Relaxed structures from a DFT study of interstitial O in amorphous In-Ga-Zn oxide (In:Ga:Zn = 2:1:3)

They can include metastable forms and reference structures, such as a clean host or a free molecule. Learned potentials proposed many of the starting structures, and made any amorphous part.

A periodic cell (Ga12In24O91Zn36), relaxed in r2SCAN:
163
Lattice="12.6289 0 0 0 12.6289 0 0 0 12.6289" pbc="T T T"
O 4.624 1.028 0.097
O 8.334 2.701 0.086
O 10.306 4.906 0.501
Zn 4.204 5.482 0.473
Zn 11.762 11.915 0.48
O 5.76 4.295 0.58
O 0.206 7.064 0.641
O 0.562 0.596 0.844
O 0.63 3.755 0.838
O 7.581 7.212 0.787
O 8.641 10.37 0.752
Zn 11.784 8.755 1.077
In 6.621 11.318 1.079
Zn 9.088 1.36 1.171
Zn 8.915 5.914 1.572
In 1.346 5.724 1.744
O 1.84 10.093 1.706
Zn 1.502 2.185 1.756
In 11.462 3.701 1.888
Zn 4.455 1.05 1.994
Zn 1.599 11.981 1.992
In 5.953 7.911 2.145
O 4.888 6.145 2.214
O 10.898 11.786 2.239
O 8.13 0.018 2.264
O 6.082 2.212 2.275
O 3.16 3.335 2.349
Ga 6.089 4.145 2.438
Ga 9.221 11.109 2.387
O 6.734 9.799 2.593
O 2.712 0.815 2.652
O 10.066 2.328 2.676
O 5.46 12.109 2.714
O 7.838 4.702 2.846
O 2.548 4.482 3.039
O 9.705 6.858 3.027
O 11.765 8.854 2.975
Ga 2.426 8.954 3.046
O 12.403 5.152 3.114
O 4.256 9.043 3.095
O 0.152 2.418 3.206
O 2.199 7.118 3.159
In 11.528 0.766 3.422
Zn 11.591 6.87 3.393
Ga 4.958 10.641 3.748
O 0.55 12.067 3.673
In 6.776 0.832 3.816
Zn 8.988 3.413 3.951
O 6.708 7.544 4.04
O 9.095 10.291 4.001
Zn 3.934 2.653 4.146
O 5.119 4.208 4.074
In 3.897 6.003 4.096
Zn 12.57 10.307 4.156
Ga 7.57 9.198 4.324
In 0.964 3.933 4.534
In 8.318 6.236 4.49
Zn 10.435 8.732 4.551
O 3.483 11.391 4.596
In 2.13 0.394 4.68
O 1.583 9.34 4.675
O 7.608 2.495 5.021
O 5.016 1.335 5.065
O 6.091 10.067 5.208
O 2.304 2.416 5.309
O 9.684 4.692 5.304
O 11.964 6.952 5.315
O 10.916 0.48 5.377
O 8.821 8.13 5.438
O 7.841 12.438 5.421
O 2.176 5.52 5.552
Zn 6.112 3.731 5.695
In 1.336 7.495 5.683
O 11.41 10.006 5.709
Zn 9.923 11.379 5.687
O 12.188 3.399 5.968
O 7.181 5.285 5.976
O 4.661 6.499 6.01
Zn 11.385 5.257 6.074
Zn 5.111 8.501 6.139
Ga 8.078 1.353 6.426
In 2.693 10.61 6.356
O 1.372 12.212 6.487
Ga 11.353 1.851 6.559
O 3.299 8.699 6.694
In 6.81 11.198 6.939
Zn 8.693 4.584 7.013
In 4.683 1.229 7.132
Zn 6.445 6.576 7.143
O 8.9 10.565 7.147
O 9.623 1.985 7.163
Zn 1.581 2.491 7.213
O 4.973 3.491 7.298
Zn 8.76 8.518 7.349
O 4.658 11.582 7.319
In 3.56 5.245 7.359
O 6.663 8.546 7.43
Zn 11.884 9.18 7.419
O 6.762 0.869 7.696
O 0.819 7.952 7.673
O 12.528 1.65 8.027
O 11.553 5.463 8.005
O 8.637 6.459 7.981
O 2.959 1.452 8.228
O 1.895 4.192 8.186
O 8.034 3.667 8.513
In 0.613 12.178 8.496
O 10.461 8.341 8.62
Zn 2.659 8.563 8.596
O 2.252 10.689 8.639
O 5.734 5.928 8.821
Ga 10.3 6.511 8.799
O 11.848 10.633 8.767
In 0.766 6.056 8.881
Zn 9.051 2.178 9.013
O 2.852 6.633 9.001
Zn 9.261 10.999 8.975
Ga 4.032 11.065 9.016
O 7.092 10.958 9.069
In 6.085 3.83 9.274
Zn 6.402 9.118 9.304
Zn 3.025 2.87 9.547
O 4.471 9.34 9.585
O 9.22 0.313 9.696
Zn 12.483 3.022 9.666
Zn 7.613 6.38 9.669
In 6.779 0.177 9.932
O 4.666 12.352 10.127
Zn 4.272 6.066 10.215
O 10.577 2.679 10.331
O 4.238 4.094 10.318
O 12.422 0.174 10.422
O 6.511 2.135 10.405
O 0.086 7.535 10.442
In 11.505 9.339 10.443
O 9.901 5.865 10.489
O 0.117 4.825 10.565
O 7.36 8.069 10.588
Ga 10.748 0.837 10.682
O 1.516 2.422 10.736
O 9.585 10.249 10.737
O 7.352 4.891 10.914
In 9.208 4.029 11.394
Zn 1.244 0.746 11.632
Zn 4.51 8.872 11.553
Zn 1.501 4.053 11.746
Zn 1.585 7.254 11.742
O 2.562 8.839 11.674
In 11.514 6.22 11.787
O 4.899 6.956 11.845
Zn 8.939 11.696 11.846
O 2.415 11.806 11.935
Ga 4.244 12.073 11.889
O 7.189 12.508 12.041
In 8.625 8.662 12.079
Zn 6.601 6.025 12.224
O 10.588 8.125 12.26
O 12.453 10.21 12.336
O 10.289 0.391 12.421
In 6.295 2.324 12.471
O 2.424 5.613 12.493
Ga 1.699 10.188 12.462
O 5.035 10.509 12.547

A periodic cell (Ga12In24O91Zn36), relaxed in HSE06:
163
Lattice="12.6289 0 0 0 12.6289 0 0 0 12.6289" pbc="T T T"
O 4.649 1.021 0.097
O 8.317 2.687 0.076
O 10.304 4.902 0.504
Zn 4.205 5.521 0.487
Zn 11.763 11.927 0.488
O 5.749 4.298 0.593
O 0.184 7.037 0.644
O 0.586 0.582 0.832
O 0.616 3.749 0.844
O 7.577 7.217 0.787
O 8.648 10.366 0.759
Zn 11.789 8.749 1.069
In 6.624 11.309 1.084
Zn 9.085 1.364 1.176
Zn 8.906 5.918 1.582
In 1.336 5.71 1.743
O 1.851 10.094 1.709
Zn 1.491 2.172 1.765
In 11.461 3.701 1.89
Zn 4.465 1.026 1.988
Zn 1.61 11.983 2.005
O 4.895 6.167 2.226
In 5.974 7.912 2.173
O 10.879 11.822 2.237
O 8.117 0.021 2.262
O 6.071 2.215 2.295
O 3.129 3.339 2.366
Ga 6.085 4.139 2.445
Ga 9.213 11.123 2.39
O 6.753 9.794 2.589
O 2.724 0.816 2.671
O 10.068 2.346 2.674
O 5.474 12.1 2.725
O 7.823 4.713 2.854
O 2.53 4.464 3.035
O 9.699 6.851 3.036
Ga 2.445 8.942 3.037
O 11.759 8.851 2.971
O 12.402 5.14 3.109
O 2.221 7.108 3.116
O 4.269 9.057 3.096
O 0.137 2.409 3.201
In 11.523 0.768 3.431
Zn 11.585 6.86 3.389
O 0.543 12.066 3.674
In 6.768 0.84 3.823
Ga 4.954 10.649 3.761
Zn 8.978 3.43 3.957
O 9.099 10.31 4.004
Zn 3.92 2.649 4.149
O 5.097 4.212 4.067
In 3.877 5.993 4.083
O 6.717 7.566 4.06
Zn 12.592 10.29 4.164
Ga 7.578 9.22 4.329
In 0.95 3.919 4.527
In 8.319 6.256 4.498
Zn 10.44 8.746 4.545
O 3.482 11.398 4.607
In 2.116 0.382 4.681
O 1.601 9.309 4.665
O 7.601 2.503 5.026
O 5.016 1.344 5.071
O 6.101 10.085 5.21
O 2.277 2.4 5.297
O 9.668 4.712 5.309
O 11.965 6.949 5.303
O 10.925 0.477 5.374
O 8.829 8.146 5.431
O 7.816 12.461 5.425
O 2.151 5.523 5.532
Zn 6.104 3.752 5.685
In 1.318 7.491 5.678
O 11.424 9.999 5.716
Zn 9.941 11.37 5.702
O 12.163 3.398 5.941
O 7.169 5.31 5.962
O 4.625 6.492 6.001
Zn 11.377 5.259 6.077
Zn 5.125 8.503 6.125
Ga 8.066 1.37 6.431
In 2.722 10.63 6.372
O 1.381 12.202 6.489
Ga 11.355 1.849 6.554
O 3.323 8.732 6.692
In 6.812 11.226 6.936
Zn 8.668 4.617 7.015
In 4.701 1.241 7.126
Zn 6.405 6.561 7.148
O 9.629 1.952 7.161
Zn 1.597 2.465 7.213
O 8.888 10.576 7.151
O 4.958 3.517 7.287
In 3.522 5.225 7.322
Zn 8.753 8.51 7.342
O 4.672 11.592 7.323
O 6.663 8.523 7.429
Zn 11.894 9.171 7.433
O 6.755 0.875 7.699
O 0.839 7.937 7.663
O 12.538 1.64 8.006
O 11.572 5.488 8.003
O 8.659 6.449 7.99
O 2.995 1.46 8.217
O 1.885 4.184 8.172
O 7.994 3.625 8.463
In 0.613 12.163 8.488
O 10.461 8.342 8.622
Zn 2.685 8.55 8.572
O 2.269 10.71 8.633
Ga 10.315 6.516 8.805
O 11.898 10.607 8.789
O 5.779 5.927 8.851
In 0.773 6.056 8.885
Zn 9.061 2.183 9.003
O 2.86 6.609 8.969
Zn 9.215 11.002 8.99
Ga 4.045 11.067 9.015
O 7.078 10.971 9.059
In 6.089 3.829 9.271
Zn 6.405 9.116 9.297
Zn 3.025 2.873 9.543
O 4.474 9.344 9.59
O 9.213 0.314 9.704
Zn 12.49 3.013 9.675
Zn 7.628 6.382 9.678
In 6.77 0.179 9.947
O 4.674 12.34 10.135
Zn 4.283 6.054 10.191
O 10.565 2.679 10.333
O 4.254 4.087 10.302
O 12.42 0.201 10.395
O 6.495 2.132 10.409
O 0.08 7.533 10.443
In 11.501 9.334 10.446
O 9.921 5.843 10.484
O 0.122 4.833 10.562
O 7.381 8.081 10.592
Ga 10.74 0.835 10.677
O 1.524 2.427 10.74
O 9.593 10.244 10.738
O 7.379 4.885 10.926
In 9.216 4.026 11.419
Zn 1.248 0.733 11.614
Zn 4.494 8.872 11.556
O 2.552 8.832 11.699
Zn 1.485 4.056 11.757
In 11.509 6.22 11.78
O 4.897 6.949 11.829
Zn 1.569 7.254 11.761
Zn 8.944 11.689 11.853
O 2.431 11.8 11.931
Ga 4.258 12.066 11.893
O 7.185 12.465 12.031
In 8.629 8.666 12.087
Zn 6.598 6.029 12.217
O 10.582 8.121 12.251
O 12.457 10.212 12.341
O 10.291 0.391 12.412
In 6.279 2.353 12.461
O 2.417 5.613 12.512
Ga 1.702 10.195 12.469
O 5.038 10.507 12.561

A periodic cell (Ga12In24O91Zn36, charge -1, net moment 1 μB), relaxed in r2SCAN:
163
Lattice="12.6289 0 0 0 12.6289 0 0 0 12.6289" pbc="T T T"
O 8.437 2.66 0.049
O 4.758 0.948 0.062
O 5.924 4.278 0.538
Zn 4.138 5.049 0.45
O 10.254 4.955 0.517
Zn 11.837 11.956 0.535
O 0.205 7.038 0.726
O 0.476 3.835 0.785
O 7.549 7.234 0.79
O 8.658 10.378 0.775
O 0.676 0.613 0.874
O 3.298 3.142 1.046
Zn 11.793 8.759 1.087
In 6.616 11.36 1.086
Zn 9.124 1.345 1.207
Zn 8.894 5.973 1.584
Zn 1.527 2.344 1.684
In 1.386 5.618 1.798
O 1.917 10.215 1.772
Zn 4.391 1.314 1.879
In 11.384 3.743 1.921
In 5.881 7.855 2.14
Zn 1.732 12.126 2.093
O 6.141 2.244 2.238
O 4.897 6.005 2.201
O 8.112 0.019 2.275
O 10.916 11.829 2.271
Ga 6.109 4.187 2.429
Ga 9.237 11.136 2.398
O 6.675 9.798 2.574
O 10.032 2.335 2.722
O 5.38 12.156 2.668
O 2.761 1.123 2.842
O 7.846 4.734 2.873
O 9.7 6.903 3.041
O 11.782 8.896 2.981
O 0.125 2.444 3.138
O 2.51 4.257 3.106
O 12.36 5.164 3.145
O 2.186 7.106 3.148
Ga 2.415 8.951 3.054
O 4.244 9.009 3.091
Zn 11.611 6.907 3.343
In 11.561 0.798 3.454
Ga 4.967 10.637 3.681
O 0.608 12.116 3.713
In 6.663 0.85 3.814
Zn 8.947 3.411 3.984
O 5.081 4.098 4.04
In 3.778 5.849 4.042
O 6.695 7.553 4.027
O 9.098 10.292 3.996
Zn 3.733 2.7 4.11
Zn 12.586 10.347 4.157
Ga 7.565 9.208 4.281
In 0.93 3.909 4.53
In 8.307 6.252 4.502
Zn 10.461 8.704 4.596
O 3.472 11.351 4.558
O 1.573 9.325 4.685
In 2.19 0.397 4.785
O 7.557 2.488 5.033
O 4.902 1.366 5.078
O 6.076 10.055 5.176
O 9.649 4.712 5.318
O 11.908 7.006 5.305
O 10.917 0.465 5.388
O 2.222 2.408 5.428
O 8.802 8.146 5.436
O 7.761 12.434 5.401
O 2.098 5.514 5.608
Zn 6.053 3.725 5.689
In 1.302 7.488 5.691
O 11.426 10.021 5.715
Zn 9.926 11.367 5.684
O 12.102 3.404 5.932
O 4.625 6.431 5.937
O 7.143 5.279 5.973
Zn 5.113 8.429 6.008
Zn 11.364 5.282 6.055
In 2.721 10.564 6.345
Ga 8.041 1.332 6.418
O 1.395 12.157 6.528
Ga 11.329 1.85 6.57
O 3.329 8.659 6.683
In 6.786 11.167 6.917
Zn 8.66 4.598 7.018
Zn 6.392 6.563 7.138
O 8.894 10.568 7.14
In 4.668 1.242 7.153
O 9.591 1.941 7.163
Zn 1.571 2.489 7.291
O 4.957 3.5 7.334
Zn 8.736 8.511 7.347
O 4.642 11.567 7.305
In 3.526 5.246 7.351
O 6.633 8.531 7.403
Zn 11.885 9.195 7.435
O 6.741 0.865 7.705
O 0.822 7.964 7.685
O 12.513 1.644 8.03
O 11.57 5.497 7.989
O 8.638 6.469 7.985
O 1.896 4.186 8.246
O 2.964 1.441 8.293
O 8.04 3.671 8.52
In 0.636 12.164 8.523
O 10.463 8.353 8.624
Zn 2.684 8.551 8.589
O 2.261 10.657 8.655
O 5.723 5.934 8.834
Ga 10.307 6.521 8.8
O 11.858 10.633 8.794
In 0.766 6.078 8.916
Zn 9.043 2.17 9.019
O 2.86 6.624 8.995
O 7.093 10.942 9.048
Ga 4.038 11.046 9.009
Zn 9.258 10.984 8.978
In 6.096 3.845 9.302
Zn 6.386 9.104 9.284
Zn 3.044 2.886 9.591
O 4.465 9.323 9.599
O 9.245 0.303 9.702
Zn 12.488 3.041 9.687
Zn 7.603 6.408 9.668
In 6.803 0.164 9.924
O 4.695 12.333 10.104
Zn 4.257 6.074 10.249
O 10.587 2.679 10.32
O 12.452 0.179 10.441
O 6.562 2.132 10.396
O 4.262 4.094 10.392
O 9.948 5.881 10.496
O 0.118 7.556 10.494
In 11.52 9.338 10.471
O 0.119 4.839 10.57
O 7.379 8.099 10.575
Ga 10.77 0.84 10.69
O 1.512 2.439 10.748
O 9.598 10.245 10.744
O 7.38 4.922 10.903
In 9.229 4.059 11.386
Zn 1.288 0.758 11.637
Zn 4.521 8.828 11.578
Zn 1.512 4.064 11.771
In 11.544 6.218 11.833
Zn 1.597 7.285 11.846
O 2.576 8.864 11.771
O 4.881 6.932 11.868
Zn 8.992 11.691 11.872
O 2.455 11.817 11.919
Ga 4.285 12.027 11.864
O 7.246 12.5 12.024
In 8.62 8.669 12.098
Zn 6.554 6.014 12.236
O 10.594 8.134 12.275
O 10.348 0.386 12.44
O 12.48 10.229 12.387
In 6.404 2.281 12.474
O 2.415 5.637 12.505
Ga 1.726 10.235 12.534
O 5.085 10.48 12.523

A periodic cell (Ga12In24O91Zn36, charge -1, net moment 1 μB), relaxed in HSE06:
163
Lattice="12.6289 0 0 0 12.6289 0 0 0 12.6289" pbc="T T T"
O 8.338 2.658 0.037
O 4.811 0.893 0.088
O 10.231 4.937 0.526
Zn 4.21 5.458 0.476
Zn 11.811 11.947 0.531
O 5.83 4.349 0.577
O 3.084 2.97 0.664
O 0.17 7.011 0.743
O 0.435 3.854 0.79
O 7.546 7.263 0.807
O 8.674 10.359 0.79
O 0.665 0.575 0.853
Zn 11.78 8.738 1.084
In 6.621 11.356 1.084
Zn 9.075 1.359 1.183
Zn 8.883 5.975 1.596
Zn 1.472 2.298 1.665
In 1.353 5.604 1.819
O 1.927 10.211 1.786
Zn 4.408 1.178 1.902
In 11.373 3.739 1.925
Zn 1.713 12.121 2.095
O 6.087 2.258 2.239
O 4.894 6.135 2.244
In 5.935 7.916 2.214
O 8.095 0.021 2.265
O 10.887 11.847 2.263
Ga 6.1 4.185 2.437
Ga 9.219 11.14 2.409
O 6.719 9.828 2.606
O 10.013 2.35 2.702
O 5.407 12.151 2.691
O 2.767 1.139 2.847
O 7.821 4.754 2.881
O 11.769 8.888 2.986
O 0.102 2.42 3.132
O 2.491 4.264 3.101
O 9.68 6.9 3.053
O 2.186 7.116 3.133
Ga 2.441 8.952 3.062
O 4.265 9.055 3.126
O 12.336 5.145 3.161
Zn 11.588 6.892 3.345
In 11.529 0.793 3.445
Ga 4.97 10.671 3.732
O 0.586 12.116 3.703
In 6.678 0.879 3.813
Zn 8.95 3.444 3.984
O 5.049 4.132 4.009
In 3.737 5.854 4.039
O 9.116 10.324 4.021
Zn 3.715 2.703 4.08
O 6.704 7.605 4.102
Zn 12.603 10.33 4.164
Ga 7.594 9.252 4.334
In 0.926 3.89 4.511
In 8.309 6.278 4.523
Zn 10.489 8.709 4.619
O 3.475 11.405 4.584
O 1.594 9.316 4.69
In 2.135 0.401 4.78
O 7.568 2.507 5.021
O 4.944 1.428 5.068
O 6.098 10.099 5.204
O 9.647 4.736 5.323
O 11.898 7.01 5.303
O 10.921 0.464 5.376
O 2.208 2.394 5.411
O 8.829 8.164 5.446
O 7.739 12.472 5.404
O 2.065 5.528 5.594
Zn 6.036 3.734 5.65
In 1.275 7.49 5.68
O 11.456 10.016 5.737
Zn 9.96 11.357 5.709
O 12.103 3.395 5.911
O 4.589 6.419 5.937
O 7.137 5.284 5.956
Zn 5.146 8.436 5.997
Zn 11.373 5.274 6.07
Ga 8.033 1.364 6.417
In 2.743 10.591 6.355
O 1.383 12.142 6.521
Ga 11.34 1.841 6.559
O 3.377 8.709 6.675
In 6.798 11.224 6.929
Zn 8.64 4.612 7.02
In 4.684 1.257 7.123
O 9.601 1.94 7.141
Zn 6.342 6.531 7.128
O 8.887 10.581 7.147
Zn 1.559 2.457 7.287
O 4.945 3.525 7.305
In 3.475 5.21 7.3
O 4.661 11.591 7.31
O 6.65 8.485 7.41
Zn 8.738 8.494 7.359
Zn 11.906 9.175 7.458
O 6.74 0.884 7.707
O 0.852 7.946 7.675
O 12.511 1.602 8.007
O 11.617 5.502 8.002
O 8.688 6.435 7.992
O 2.995 1.439 8.249
O 1.88 4.169 8.222
O 8.015 3.625 8.492
Zn 2.714 8.537 8.545
In 0.622 12.144 8.51
O 10.47 8.334 8.633
O 2.279 10.675 8.64
Ga 10.342 6.504 8.814
O 11.898 10.597 8.82
O 5.8 5.924 8.859
In 0.797 6.064 8.939
O 2.883 6.601 8.944
Zn 9.087 2.172 8.997
Ga 4.051 11.048 9
O 7.082 10.957 9.043
Zn 9.226 10.992 8.994
In 6.095 3.824 9.267
Zn 6.402 9.094 9.279
Zn 3.032 2.872 9.558
O 4.476 9.327 9.6
O 9.25 0.309 9.696
Zn 7.633 6.385 9.656
Zn 12.507 3.073 9.768
In 6.79 0.168 9.953
O 4.696 12.31 10.121
Zn 4.288 6.046 10.181
O 10.592 2.676 10.338
O 4.269 4.082 10.314
O 12.442 0.164 10.426
O 6.486 2.125 10.41
O 9.999 5.814 10.492
O 0.115 7.544 10.496
In 11.52 9.313 10.476
O 0.225 4.851 10.627
O 7.403 8.081 10.586
Ga 10.771 0.83 10.683
O 1.515 2.403 10.72
O 9.613 10.228 10.743
O 7.402 4.906 10.922
In 9.226 4.037 11.419
Zn 1.29 0.724 11.614
Zn 4.492 8.841 11.567
In 11.563 6.174 11.837
O 4.895 6.928 11.817
O 2.564 8.841 11.817
Zn 1.662 3.974 11.862
Zn 1.562 7.273 11.873
Zn 9.009 11.665 11.882
O 2.468 11.796 11.936
Ga 4.296 11.997 11.872
O 7.251 12.4 11.992
In 8.636 8.673 12.099
Zn 6.613 6.066 12.204
O 10.589 8.102 12.259
O 10.333 0.394 12.429
O 12.479 10.214 12.399
In 6.283 2.397 12.455
O 2.417 5.663 12.583
Ga 1.722 10.227 12.552
O 5.08 10.459 12.559

A periodic cell (Ga12In24O91Zn36, charge -1, net moment 1 μB), relaxed in HSE06:
163
Lattice="12.6289 0 0 0 12.6289 0 0 0 12.6289" pbc="T T T"
O 11.513 2.437 0.057
O 4.735 0.822 0.183
O 5.751 4.246 0.543
O 10.25 4.99 0.524
Zn 4.249 5.572 0.503
Zn 11.832 11.895 0.454
O 8.691 10.465 0.645
O 0.216 6.961 0.727
O 0.716 3.753 0.823
O 7.561 7.226 0.763
O 0.737 0.421 0.889
In 6.7 11.318 1.034
Zn 9.169 1.36 1.119
Zn 11.822 8.699 1.094
Zn 8.917 6.017 1.601
Zn 1.393 2.154 1.69
In 11.44 3.676 1.821
In 1.436 5.561 1.815
O 1.883 10.094 1.825
Zn 4.493 0.989 2.034
Zn 1.731 11.987 2.149
O 8.144 0.028 2.211
O 6.157 2.181 2.195
In 5.95 7.898 2.22
O 10.906 11.827 2.174
O 4.886 6.158 2.253
Ga 9.244 11.121 2.312
Ga 6.146 4.103 2.38
O 6.882 9.712 2.502
O 10.01 2.35 2.684
O 5.512 12.055 2.705
O 2.763 1.186 2.775
O 7.829 4.76 2.854
O 11.78 8.838 2.991
O 2.536 4.207 3.124
O 12.364 5.108 3.078
O 9.663 6.929 3.099
Ga 2.463 8.891 3.105
O 4.289 9.091 3.145
O 0.101 2.374 3.174
O 2.238 7.058 3.161
In 11.481 0.765 3.39
Zn 11.587 6.826 3.392
O 0.547 12.085 3.701
In 6.803 0.845 3.791
Ga 4.877 10.722 3.797
O 5.1 4.092 3.936
Zn 8.999 3.463 3.97
O 9.124 10.349 3.954
Zn 3.731 2.68 4.058
In 3.759 5.777 4.112
O 6.585 7.627 4.201
Zn 12.599 10.293 4.2
Ga 7.575 9.284 4.274
In 0.933 3.879 4.528
In 8.265 6.298 4.543
Zn 10.433 8.738 4.518
O 3.335 11.44 4.5
O 1.574 9.267 4.706
In 2.016 0.447 4.774
O 4.971 1.349 4.931
O 7.611 2.496 5.002
O 6.107 10.175 5.144
O 10.921 0.417 5.322
O 9.612 4.761 5.335
O 11.938 6.934 5.33
O 8.795 8.214 5.405
O 7.836 12.464 5.418
O 2.248 2.384 5.467
Zn 6.08 3.732 5.574
O 2.052 5.457 5.606
In 1.319 7.428 5.694
O 11.382 10.011 5.723
Zn 9.852 11.364 5.671
O 12.018 3.378 5.825
Zn 5.176 8.372 5.847
O 7.13 5.29 5.973
O 4.509 6.29 6.048
Zn 11.36 5.234 6.058
Ga 8.037 1.385 6.44
In 2.729 10.627 6.364
Ga 11.357 1.787 6.486
O 1.333 12.163 6.53
O 3.434 8.736 6.585
In 6.765 11.244 6.901
In 4.638 1.254 6.989
Zn 8.619 4.61 7.046
O 9.644 1.844 7.142
O 4.979 3.435 7.148
Zn 6.229 6.507 7.11
O 8.844 10.583 7.23
O 4.561 11.65 7.172
O 6.621 8.453 7.333
Zn 8.676 8.514 7.327
Zn 1.657 2.444 7.423
Zn 11.913 9.25 7.433
In 3.423 4.979 7.505
O 6.676 0.872 7.634
O 0.853 8.013 7.658
O 12.509 1.663 7.951
O 8.728 6.455 7.972
O 1.483 4.253 8.137
O 11.578 5.382 8.067
O 3.061 1.444 8.31
O 8.012 3.462 8.43
Zn 2.816 8.557 8.478
O 10.58 8.338 8.641
O 2.348 10.708 8.614
In 0.716 12.223 8.562
Ga 10.352 6.532 8.808
O 11.802 10.764 8.828
O 5.927 5.977 8.904
In 0.808 6.213 8.93
O 2.877 6.636 8.929
O 6.479 10.942 8.941
Ga 4.224 11.028 8.944
Zn 9.681 11.14 8.886
Zn 9.157 2.006 9.004
Zn 12.215 3.634 9.029
In 6.128 3.853 9.155
Zn 6.366 9.002 9.21
O 8.849 0.207 9.629
O 4.072 4.205 9.593
O 4.422 9.249 9.587
Zn 7.711 6.393 9.692
In 6.687 0.216 9.829
Zn 3.684 2.289 9.979
O 10.604 2.784 10.107
Zn 4.33 6.087 10.123
O 4.557 12.375 10.136
O 5.888 2.137 10.37
O 0.131 0.442 10.473
O 9.99 5.858 10.486
O 0.139 7.567 10.512
O 7.44 8.113 10.536
In 11.507 9.32 10.495
O 0.186 4.845 10.596
O 9.615 10.249 10.664
O 7.447 4.829 10.885
Ga 11.36 1.411 11.109
O 2.466 2.327 11.434
In 9.305 4.029 11.418
Zn 4.544 8.792 11.539
Zn 8.954 11.883 11.53
Zn 1.571 3.963 11.646
Zn 1.61 0.69 11.751
In 11.548 6.215 11.839
O 4.97 6.865 11.769
Zn 1.605 7.187 11.862
Ga 4.355 11.922 11.889
O 2.655 8.71 11.957
O 2.553 11.633 12.013
O 7.151 12.548 11.951
In 8.634 8.744 12.056
Zn 6.668 5.952 12.211
O 10.378 0.344 12.276
O 10.588 8.129 12.271
O 12.52 10.155 12.359
In 6.315 2.194 12.46
O 8.356 2.569 12.523
O 2.47 5.56 12.534
O 5.209 10.391 12.499
Ga 1.756 10.109 12.588

A periodic cell (Ga12In24O91Zn36, charge -2), relaxed in r2SCAN:
163
Lattice="12.6289 0 0 0 12.6289 0 0 0 12.6289" pbc="T T T"
O 4.739 0.81 0.225
Zn 11.817 11.869 0.408
O 5.765 4.259 0.545
Zn 4.267 5.575 0.481
O 10.26 5.164 0.613
O 8.68 10.454 0.635
O 0.282 7.034 0.732
O 7.532 7.214 0.733
O 0.592 0.555 0.913
O 0.833 3.793 0.871
Zn 9.263 1.383 1.043
In 6.706 11.331 1.037
Zn 11.837 8.733 1.123
Zn 8.913 6.1 1.632
Zn 1.486 2.228 1.735
In 11.494 3.667 1.71
In 1.47 5.601 1.833
O 1.826 10.081 1.835
Zn 1.703 12.025 2.033
Zn 4.527 1.006 2.088
O 8.194 0.045 2.188
O 6.181 2.179 2.21
O 4.828 6.194 2.237
In 5.923 7.915 2.19
O 10.956 11.727 2.164
Ga 9.258 11.116 2.297
Ga 6.197 4.083 2.378
O 6.87 9.717 2.51
O 10.054 2.347 2.662
O 5.549 12.069 2.726
O 2.769 1.159 2.753
O 7.864 4.775 2.856
O 11.799 8.832 3.014
O 12.364 5.117 3.068
O 9.647 7.027 3.139
Ga 2.436 8.927 3.141
O 4.268 9.108 3.137
O 0.149 2.383 3.192
O 2.569 4.215 3.174
In 11.519 0.758 3.295
O 2.208 7.081 3.267
Zn 11.58 6.822 3.415
O 0.577 12.067 3.639
In 6.883 0.851 3.801
Ga 4.889 10.728 3.799
Zn 9.065 3.452 3.946
O 5.144 4.113 3.927
O 9.101 10.363 3.956
Zn 3.753 2.707 4.077
In 3.795 5.792 4.133
O 6.558 7.621 4.194
Zn 12.564 10.33 4.204
Ga 7.565 9.276 4.283
In 0.917 3.886 4.544
Zn 10.396 8.757 4.492
O 3.357 11.444 4.506
In 8.252 6.3 4.554
In 2.006 0.436 4.749
O 1.548 9.316 4.742
O 4.994 1.371 4.915
O 7.65 2.529 5.013
O 10.97 0.382 5.234
O 6.101 10.165 5.16
O 9.634 4.762 5.316
O 11.964 6.909 5.348
O 8.777 8.221 5.437
O 2.274 2.375 5.479
O 7.853 12.517 5.463
Zn 6.086 3.707 5.577
O 2.064 5.425 5.675
In 1.349 7.43 5.696
O 11.341 10.025 5.716
Zn 9.812 11.431 5.663
O 12.013 3.357 5.869
Zn 5.183 8.349 5.862
O 7.12 5.279 5.974
Zn 11.372 5.222 6.074
O 4.53 6.286 6.071
In 2.707 10.595 6.353
Ga 7.981 1.485 6.543
Ga 11.376 1.713 6.451
O 1.326 12.137 6.509
O 3.42 8.688 6.581
In 6.759 11.263 6.905
In 4.569 1.219 6.967
Zn 8.63 4.589 7.014
O 4.945 3.404 7.124
Zn 6.252 6.499 7.133
O 9.694 1.613 7.161
O 8.831 10.603 7.23
O 4.523 11.618 7.172
O 6.648 8.431 7.34
Zn 1.634 2.429 7.41
Zn 8.715 8.543 7.357
Zn 11.9 9.26 7.407
In 3.395 4.949 7.502
O 6.591 0.808 7.645
O 0.843 8.035 7.668
O 12.542 1.569 7.901
O 8.728 6.348 7.981
O 7.905 3.207 8.124
O 11.589 5.39 8.07
O 1.436 4.199 8.199
O 3.01 1.406 8.337
Zn 2.784 8.552 8.494
O 10.519 8.338 8.574
O 2.335 10.678 8.645
In 0.73 12.251 8.577
Ga 10.349 6.522 8.816
O 11.79 10.777 8.819
O 5.961 5.931 8.92
In 0.8 6.218 8.942
O 2.879 6.623 8.928
Zn 9.687 11.177 8.866
Zn 9.204 1.96 8.989
Zn 12.222 3.631 9.041
O 6.414 10.906 8.954
Ga 4.228 10.988 8.953
In 6.142 3.803 9.111
Zn 6.37 8.962 9.205
O 8.791 0.187 9.626
O 4.065 4.189 9.569
O 4.421 9.191 9.576
Zn 7.754 6.331 9.725
In 6.638 0.194 9.83
Zn 3.661 2.279 9.978
O 10.644 2.771 9.953
Zn 4.334 6.06 10.119
O 4.486 12.337 10.176
O 5.831 2.119 10.355
O 0.121 0.508 10.525
O 9.996 5.883 10.512
O 0.138 7.61 10.5
O 7.464 8.075 10.501
In 11.503 9.351 10.486
O 0.194 4.891 10.631
O 9.585 10.235 10.627
O 7.536 4.713 10.84
Ga 11.349 1.504 11.207
O 2.503 2.358 11.478
In 9.462 3.967 11.535
Zn 4.594 8.761 11.528
Zn 8.939 11.871 11.51
Zn 1.562 3.981 11.662
O 5.031 6.841 11.74
Zn 1.573 0.761 11.807
Zn 1.628 7.211 11.828
In 11.559 6.264 11.872
O 2.685 8.745 11.89
Ga 4.324 11.913 11.939
O 7.13 12.531 11.936
In 8.629 8.733 12.043
Zn 6.727 5.859 12.174
O 10.371 0.283 12.255
O 10.608 8.18 12.293
O 12.537 10.164 12.333
O 2.52 11.716 12.252
In 6.3 2.176 12.453
O 11.092 2.792 12.48
O 2.499 5.606 12.498
O 5.191 10.367 12.518
O 8.293 2.58 12.564
Ga 1.762 10.088 12.599
